Relaxed crystal structures

Ag2HfSe2S (Cmc21), relaxed in r2SCAN+rVV10:
{"group": "Cmc2_1", "cell": {"a": 11.807, "b": 7.126, "c": 7.04}, "sites": [["Ag", "8b", 0.1303, 0.1945, 0], ["Hf", "4a", 0, 0.3353, 0.4209], ["Se", "8b", 0.1724, 0.1488, 0.3535], ["S", "4a", 0, 0.3575, 0.7676]]}
